Relaxed surfaces of Hf4GaC2 (Cmcm)

Miller indices refer to the conventional cell with roughly a = 3.4 Å, b = 11.2 Å, c = 11.7 Å. A slab's termination, or an adsorbate's site, needn't be the most stable one. Unless it was free, the lattice is the bulk crystal's, which may come from another functional.

A (130) slab (20 C, 10 Ga and 40 Hf atoms), relaxed in r2SCAN:
70
Lattice="7.5389 0 0 0 11.6756 0 0 0 26.6479" pbc="T T F"
Ga 7.287 8.757 7.325
Hf 2.446 8.757 7.771
Hf 5.197 7.042 7.9
Hf 5.197 10.471 7.9
C 3.055 6.576 8.111
C 3.055 10.937 8.111
C 6.021 0.716 8.536
C 6.021 5.122 8.536
Hf 0.725 5.899 8.511
Hf 0.725 11.615 8.511
Ga 1.643 2.919 8.744
Hf 3.837 1.252 8.896
Hf 3.837 4.586 8.896
Hf 6.535 2.919 8.979
Ga 5.159 8.757 10.035
Hf 0.311 8.757 10.09
Hf 2.956 7.096 10.333
Hf 2.956 10.417 10.333
C 0.727 6.526 10.599
C 0.727 10.988 10.599
Hf 6.01 5.856 10.865
Hf 6.01 11.658 10.865
C 3.793 0.715 11.063
C 3.793 5.123 11.063
Hf 1.614 1.284 11.303
Hf 1.614 4.554 11.303
Hf 4.279 2.919 11.503
Ga 6.951 2.919 11.653
Ga 2.864 8.757 12.511
Hf 5.542 8.757 12.717
Hf 0.675 7.081 12.774
Hf 0.675 10.433 12.774
C 6.041 6.54 13.113
C 6.041 10.973 13.113
Hf 3.775 0 13.324
Hf 3.775 5.838 13.324
C 1.509 0.703 13.534
C 1.509 5.135 13.534
Hf 6.874 1.243 13.874
Hf 2.007 2.919 13.931
Hf 6.874 4.595 13.874
Ga 4.685 2.919 14.137
Ga 0.599 8.757 14.995
Hf 3.27 8.757 15.145
Hf 5.935 7.122 15.345
Hf 5.935 10.392 15.345
C 3.756 6.552 15.585
C 3.756 10.961 15.585
Hf 1.539 0.018 15.783
Hf 1.539 5.82 15.783
C 6.822 0.688 16.048
C 6.822 5.15 16.048
Hf 4.593 1.258 16.315
Hf 4.593 4.58 16.315
Ga 2.391 2.919 16.613
Hf 7.238 2.919 16.558
Hf 1.014 8.757 17.669
Hf 3.713 7.09 17.752
Hf 3.713 10.424 17.752
Ga 5.907 8.757 17.904
Hf 6.824 0.061 18.137
Hf 6.824 5.777 18.137
C 1.528 6.553 18.112
C 1.528 10.96 18.112
C 4.494 0.738 18.537
C 4.494 5.1 18.537
Hf 2.352 1.204 18.748
Hf 2.352 4.633 18.748
Hf 5.103 2.919 18.877
Ga 0.262 2.919 19.323

A (023) slab (32 C, 16 Ga and 64 Hf atoms), relaxed in r2SCAN:
112
Lattice="6.7415 0 0 1.6854 20.4391 0 0 0 27.7775" pbc="T T F"
Hf 1.686 17.204 7.871
Hf 3.372 2.085 7.955
Hf 6.741 2.143 7.954
Hf 3.257 19.974 7.978
Hf 6.857 19.973 7.976
Hf 3.371 6.183 8.461
Hf 6.742 6.179 8.463
C 1.684 7.544 8.769
C 5.057 7.545 8.769
Ga 1.699 3.97 8.977
Ga 5.042 3.97 8.979
C 3.279 17.992 9.024
C 6.834 17.992 9.024
Ga 1.685 14.403 9.079
C 3.371 0.331 9.197
Ga 5.057 14.35 9.233
C 6.742 0.416 9.294
Hf 3.372 9.13 9.317
Hf 6.74 9.129 9.317
C 1.686 10.701 9.425
C 5.056 10.703 9.423
Hf 3.366 12.245 9.657
Hf 6.747 12.245 9.655
Hf 5.057 18.74 10.136
Hf 3.361 16.119 10.403
Hf 6.752 16.121 10.404
Hf 1.685 18.9 10.37
Hf 1.689 1.262 10.711
Hf 5.053 1.263 10.711
Hf 1.685 6.748 10.99
Hf 5.056 6.745 10.99
Hf 3.37 4.131 11.166
Hf 6.742 4.135 11.163
Hf 1.69 10.664 11.667
Hf 5.052 10.665 11.665
C 3.368 12.136 11.943
C 6.745 12.132 11.929
C 3.371 2.09 12.157
C 6.741 2.096 12.158
Ga 3.372 8.499 12.193
Ga 6.74 8.507 12.198
Hf 1.68 13.771 12.245
Hf 5.062 13.751 12.27
C 1.684 4.986 12.437
C 5.058 4.986 12.437
Ga 3.434 19.016 12.436
Ga 6.679 19.014 12.438
C 3.371 15.41 12.592
C 6.741 15.415 12.592
Hf 1.691 16.892 12.937
Hf 5.05 16.863 12.933
Hf 1.682 2.944 13.397
Hf 5.059 2.944 13.397
Hf 3.369 0.325 13.622
Hf 6.743 0.283 13.58
Hf 3.37 5.843 13.887
Hf 6.742 5.847 13.89
Hf 3.369 11.407 14.198
Hf 6.743 11.365 14.155
Hf 1.688 8.746 14.38
Hf 5.053 8.746 14.381
Hf 3.365 15.237 14.841
Hf 6.747 15.266 14.844
C 1.685 16.719 15.185
C 5.057 16.714 15.185
C 1.687 6.704 15.34
C 5.054 6.704 15.341
Ga 1.622 13.113 15.341
Ga 5.119 13.115 15.34
Hf 3.376 18.358 15.532
Hf 6.736 18.378 15.508
Ga 3.372 3.183 15.58
Ga 6.74 3.19 15.585
C 3.371 9.594 15.619
C 6.741 9.6 15.621
C 1.688 19.993 15.834
C 5.052 19.997 15.848
Hf 1.68 1.026 16.11
Hf 5.061 1.025 16.113
Hf 3.37 7.555 16.614
Hf 6.742 7.559 16.611
Hf 1.686 4.942 16.787
Hf 5.056 4.944 16.787
Hf 1.682 10.427 17.066
Hf 5.06 10.427 17.067
Hf 3.371 13.229 17.407
Hf 1.695 16.01 17.375
Hf 5.046 16.008 17.374
Hf 6.741 13.389 17.642
Hf 1.69 19.883 18.12
Hf 5.051 19.884 18.123
C 1.684 0.989 18.352
C 5.056 0.987 18.355
Hf 3.372 2.561 18.46
Hf 6.74 2.56 18.461
C 3.371 11.274 18.483
Ga 6.74 17.779 18.544
C 6.741 11.359 18.581
Ga 3.371 17.726 18.699
Ga 1.671 7.72 18.8
Ga 5.07 7.719 18.799
C 1.778 14.137 18.754
C 4.963 14.137 18.754
C 1.687 4.146 19.009
C 5.055 4.145 19.009
Hf 3.371 5.511 19.314
Hf 6.741 5.507 19.316
Hf 3.371 9.547 19.823
Hf 6.74 9.605 19.823
Hf 1.8 12.155 19.8
Hf 4.941 12.155 19.801
Hf 3.37 14.925 19.906

A (011) slab (12 C, 6 Ga and 24 Hf atoms), relaxed in r2SCAN with the first 18 atoms held:
42
Lattice="3.3707 0 0 0 16.168 0 0 0 27.3016" pbc="T T F"
Hf 0 14.313 11.391
Hf 1.685 8.675 11.538
Hf 1.685 0.77 11.725
Ga 0 6.478 11.651
C 0 10.051 12.169
Hf 0 3.521 12.783
Hf 1.685 11.605 12.783
C 0 13.159 13.397
Hf 1.685 6.271 13.841
Ga 0 0.564 13.916
Hf 1.685 14.534 14.028
Hf 0 8.896 14.175
C 1.685 4.068 14.362
C 0 6.842 15.242
Hf 1.685 2.014 15.43
Hf 0 12.544 15.577
Ga 1.685 10.346 15.689
Hf 0 4.639 15.763
Ga 1.685 2.559 7.483
Hf 0 4.883 7.526
C 1.685 6.167 8.12
Hf 0 7.627 8.951
Hf 1.685 15.824 9.018
C 1.685 9.164 9.365
Hf 0 2.375 9.749
Ga 1.685 12.869 9.726
Hf 0 10.625 9.913
Hf 1.685 4.977 10.147
C 0 0.167 10.289
C 1.685 2.969 11.196
C 1.685 13.932 16.246
Hf 0 15.478 16.748
Hf 1.685 7.375 16.805
C 1.685 0.821 17.473
Hf 0 10.185 17.824
Hf 0 2.126 18.022
Ga 1.685 4.423 17.988
Hf 1.685 12.764 18.226
C 0 8.012 18.409
C 1.685 10.688 19.089
Hf 0 6.08 19.376
Hf 1.685 8.625 19.781
